Relaxed structures: Pna21 ZnSiN2(100) on I41/amd GdVO4(110)

2 cells of ZnSiN2(100) on 2 of GdVO4(110), with [010] along [001]; the film is strained by +1.2% and +0.9% in the plane and −0.5% along its normal. The learned potential PET-MAD placed the film on the substrate, for up to three pairs of terminations. DFT then relaxed up to 6 Å on each side of the interface, with the rest of the substrate held and the rest of the film rigid, and the same atoms of each slab alone.

The interface (16 Gd, 56 N, 64 O, 28 Si, 16 V and 28 Zn atoms), relaxed in r2SCAN+rVV10:
208
Lattice="3.3437 5.3591 0 -8.5894 5.3591 0 0 0 50.4" pbc="T T F"
O -1.327 1.228 6.525
O -1.287 4.131 6.518
O -3.95 6.587 6.525
O -3.91 9.49 6.518
V -1.312 2.681 7.389
V -3.935 8.04 7.389
Gd -5.609 5.36 7.617
Gd 0.358 5.36 7.617
O -2.749 2.307 8.336
O 0.118 3.055 8.346
O -5.372 7.666 8.336
O -2.505 8.414 8.346
O -4.009 4.939 9.091
O 1.958 4.939 9.091
O -7.209 5.785 9.085
O -1.242 5.785 9.085
Gd -4.295 2.68 9.949
Gd 1.672 2.68 9.949
V 0 0.001 10.001
V -2.623 5.36 10.001
O -0.196 1.412 10.923
O -2.422 3.944 10.916
O -2.819 6.771 10.923
O -5.045 9.303 10.916
O -5.412 3.936 11.55
O 0.555 3.936 11.55
O -5.798 6.781 11.547
O 0.168 6.781 11.547
Gd -1.311 2.68 12.475
V -5.606 5.359 12.475
V 0.36 5.359 12.475
Gd -3.934 8.039 12.475
O -6.974 4.925 13.406
O -1.007 4.925 13.406
O -4.239 5.793 13.406
O 1.728 5.793 13.406
O 0.304 2.246 14.076
O -2.927 3.113 14.076
O -2.319 7.605 14.076
O -5.55 8.473 14.076
Gd 0 0 15.006
V -4.295 2.68 15.006
V 1.672 2.68 15.006
Gd -2.623 5.359 15.006
O -4.506 4.098 15.937
O 1.46 4.098 15.937
O -6.706 6.62 15.937
O -0.74 6.62 15.937
O -1.1 1.261 16.607
O -1.523 4.099 16.607
O -3.723 6.62 16.607
O -4.146 9.458 16.607
V -1.311 2.68 17.537
Gd -5.606 5.359 17.537
Gd 0.36 5.359 17.537
V -3.934 8.039 17.537
O -2.679 2.246 18.468
O 0.056 3.113 18.468
O -5.302 7.605 18.468
O -2.567 8.473 18.468
O -3.99 4.925 19.138
O 1.976 4.925 19.138
O -7.222 5.793 19.138
O -1.255 5.793 19.138
V 0 0 20.068
Gd -4.295 2.68 20.068
Gd 1.672 2.68 20.068
V -2.623 5.359 20.068
O -0.207 1.431 20.958
O -2.408 3.95 21.002
O -2.845 6.769 21.017
O -5.045 9.297 21.011
O 0.542 3.941 21.615
O -5.391 3.934 21.711
O -5.864 6.788 21.681
O 0.11 6.768 21.655
Gd -1.245 2.673 22.617
V -5.668 5.362 22.593
V 0.391 5.358 22.551
Gd -3.986 8.049 22.651
O 1.854 5.79 23.287
O -7.059 4.871 23.433
O -4.308 5.888 23.507
O -0.903 4.892 23.58
O -3 3.161 24.038
O 0.289 2.218 24.318
O -2.106 7.382 24.544
O -5.388 8.425 24.521
Gd -2.71 5.267 24.888
Gd 3.256 5.405 25.029
V -4.052 2.641 25.319
V 1.661 2.695 25.319
O 1.255 4.332 25.571
O -6.594 6.22 25.741
O -4.536 4.16 25.781
O -2.378 1.675 25.902
N -2.486 5.309 27.244
Zn -5.432 6.728 27.294
N 1.662 2.682 27.378
Si 0.7 6.853 27.494
N -0.861 7.597 27.515
N -5.142 10.272 27.531
Zn -0.909 4.185 27.581
Si -3.677 9.482 27.738
N -3.7 7.801 27.925
Zn -3.89 4.163 28.124
Si -2.249 6.762 28.112
Zn 0.368 1.47 28.214
Si 2 4.144 28.177
N 0.661 5.26 28.163
N -1.445 2.406 28.389
N -5.748 5.013 28.414
N -1.969 6.469 29.845
N -6.226 9.13 29.877
Zn -0.127 5.525 30.024
Zn -4.447 8.138 30.013
Si -1.785 2.823 30.055
N -3.174 3.885 30.123
Si -6.087 5.494 30.073
N -7.469 6.557 30.146
N -0.37 3.605 30.702
N -4.669 6.269 30.697
Si 1.2 2.82 30.788
Si -3.089 5.491 30.778
Zn 2.862 5.503 30.846
Zn -1.417 8.18 30.823
N -2.123 1.374 30.977
N -6.432 4.029 30.964
N -2.599 5.385 32.463
N -6.894 8.064 32.463
Zn -0.953 4.15 32.588
Zn -5.247 6.83 32.588
Si 0.712 6.836 32.639
Si -3.583 9.516 32.639
N -0.862 7.62 32.732
N -5.156 10.3 32.732
N 0.633 5.228 33.298
N -3.662 7.907 33.298
Zn 0.359 1.473 33.447
Zn -3.936 4.153 33.447
Si 2.024 4.158 33.392
Si -2.27 6.837 33.392
N -1.477 2.413 33.571
N -5.771 5.093 33.571
N 2.342 3.753 35.063
N -1.952 6.433 35.063
Si -1.794 2.82 35.242
Si -6.089 5.499 35.242
Zn -0.118 5.494 35.188
Zn -4.413 8.173 35.188
N -3.187 3.889 35.335
N -7.482 6.568 35.335
N -0.385 3.602 35.901
N -4.68 6.282 35.901
Si 1.187 2.817 35.995
Si -3.108 5.497 35.995
Zn 2.866 5.491 36.046
Zn -1.429 8.17 36.046
N -2.125 1.366 36.17
N -6.419 4.046 36.17
N -2.599 5.385 37.665
N -6.894 8.064 37.665
Zn -0.953 4.15 37.791
Zn -5.247 6.83 37.791
Si 0.712 6.836 37.841
Si -3.583 9.516 37.841
N -0.862 7.62 37.935
N -5.156 10.3 37.935
N 0.633 5.228 38.5
N -3.662 7.907 38.5
Zn 0.359 1.473 38.649
Zn -3.936 4.153 38.649
Si 2.024 4.158 38.595
Si -2.27 6.837 38.595
N -1.477 2.413 38.774
N -5.771 5.093 38.774
N -1.943 6.434 40.274
N -6.238 9.114 40.274
Zn -0.112 5.484 40.407
Zn -4.407 8.163 40.407
Si -1.779 2.807 40.453
N -3.179 3.879 40.535
Si -6.074 5.487 40.453
N -7.474 6.559 40.535
N -0.371 3.594 41.083
N -4.666 6.273 41.083
Si 1.173 2.81 41.161
Si -3.122 5.489 41.161
Zn 2.86 5.532 41.167
Zn -1.435 8.212 41.167
N -2.155 1.36 41.358
N -6.45 4.039 41.358
N -2.579 5.369 42.865
N -6.873 8.049 42.865
Zn -0.966 4.134 43.15
Zn -5.261 6.814 43.15
Si 0.789 6.883 43.109
Si -3.505 9.562 43.109
N -0.816 7.65 43.196
N -5.111 10.329 43.196
Si 1.963 4.282 43.401
Si -2.332 6.962 43.401
N 0.639 5.224 43.626
N -3.656 7.904 43.626
Zn 0.212 1.555 43.712
Zn -4.082 4.235 43.712
N -1.433 2.448 43.94
N -5.728 5.128 43.94

The strained slab of Pna21 ZnSiN2(100) alone (56 N, 28 Si and 28 Zn atoms), relaxed in r2SCAN+rVV10:
112
Lattice="3.3437 5.3591 0 -8.5894 5.3591 0 0 0 30.24" pbc="T T F"
N -2.631 5.322 6.795
N -6.926 8.002 6.795
Zn -1.099 4.238 7.025
Zn -5.394 6.918 7.025
N -0.869 7.602 7.096
N -5.164 10.281 7.096
Si 0.56 6.83 7.32
Si -3.734 9.509 7.32
N 0.614 5.168 7.539
N -3.681 7.848 7.539
Zn 0.353 1.483 7.586
Si 2.002 4.061 7.619
Zn -3.942 4.162 7.586
Si -2.292 6.74 7.619
N -1.469 2.392 7.87
N -5.764 5.072 7.87
N 2.321 3.779 9.375
N -1.973 6.459 9.375
Si -1.812 2.831 9.572
Si -6.107 5.51 9.572
Zn -0.178 5.481 9.568
Zn -4.473 8.16 9.568
N -3.194 3.874 9.65
N -7.489 6.554 9.65
N -0.39 3.591 10.2
N -4.684 6.27 10.2
Si 1.187 2.806 10.282
Si -3.108 5.485 10.282
Zn 2.855 5.494 10.323
Zn -1.44 8.173 10.323
N -2.146 1.359 10.461
N -6.441 4.038 10.461
N 1.678 2.703 11.963
N -2.617 5.383 11.963
Zn -0.971 4.148 12.089
Zn -5.266 6.827 12.089
Si 0.694 6.834 12.14
Si -3.601 9.513 12.14
N -0.88 7.617 12.233
N -5.174 10.297 12.233
N 0.615 5.225 12.799
N -3.68 7.905 12.799
Zn 0.341 1.471 12.948
Zn -3.954 4.151 12.948
Si 2.006 4.155 12.893
Si -2.288 6.835 12.893
N -1.495 2.411 13.072
N -5.789 5.09 13.072
N 2.324 3.751 14.564
N -1.97 6.431 14.564
Si -1.812 2.817 14.743
Si -6.107 5.497 14.743
Zn -0.136 5.491 14.688
Zn -4.431 8.171 14.688
N -3.205 3.886 14.836
N -7.5 6.566 14.836
N -0.404 3.6 15.402
N -4.698 6.279 15.402
Si 1.169 2.815 15.496
Si -3.126 5.495 15.496
Zn 2.848 5.488 15.547
Zn -1.447 8.168 15.547
N -2.143 1.364 15.671
N -6.437 4.043 15.671
N 1.678 2.703 17.166
N -2.617 5.383 17.166
Zn -0.971 4.148 17.291
Zn -5.266 6.827 17.291
Si 0.694 6.834 17.342
Si -3.601 9.513 17.342
N -0.88 7.617 17.435
N -5.174 10.297 17.435
N 0.615 5.225 18.001
N -3.68 7.905 18.001
Zn 0.341 1.471 18.15
Zn -3.954 4.151 18.15
Si 2.006 4.155 18.096
Si -2.288 6.835 18.096
N -1.495 2.411 18.275
N -5.789 5.09 18.275
N 2.334 3.752 19.774
N -1.961 6.432 19.774
Zn -0.13 5.481 19.907
Zn -4.425 8.161 19.907
Si -1.797 2.805 19.954
N -3.197 3.877 20.036
Si -6.092 5.484 19.954
N -7.492 6.556 20.036
N -0.389 3.591 20.584
N -4.684 6.271 20.584
Si 1.155 2.807 20.662
Si -3.14 5.487 20.662
Zn 2.842 5.53 20.667
Zn -1.453 8.209 20.667
N -2.173 1.357 20.859
N -6.468 4.037 20.859
N -2.597 5.367 22.366
N -6.891 8.046 22.366
Si 0.771 6.88 22.61
Si -3.523 9.56 22.61
Zn -0.984 4.132 22.65
Zn -5.279 6.812 22.65
N -0.834 7.647 22.696
N -5.129 10.327 22.696
Si 1.945 4.28 22.901
Si -2.35 6.959 22.901
N 0.621 5.222 23.127
N -3.674 7.902 23.127
Zn 0.194 1.553 23.213
Zn -4.101 4.232 23.213
N -1.451 2.446 23.441
N -5.746 5.126 23.441
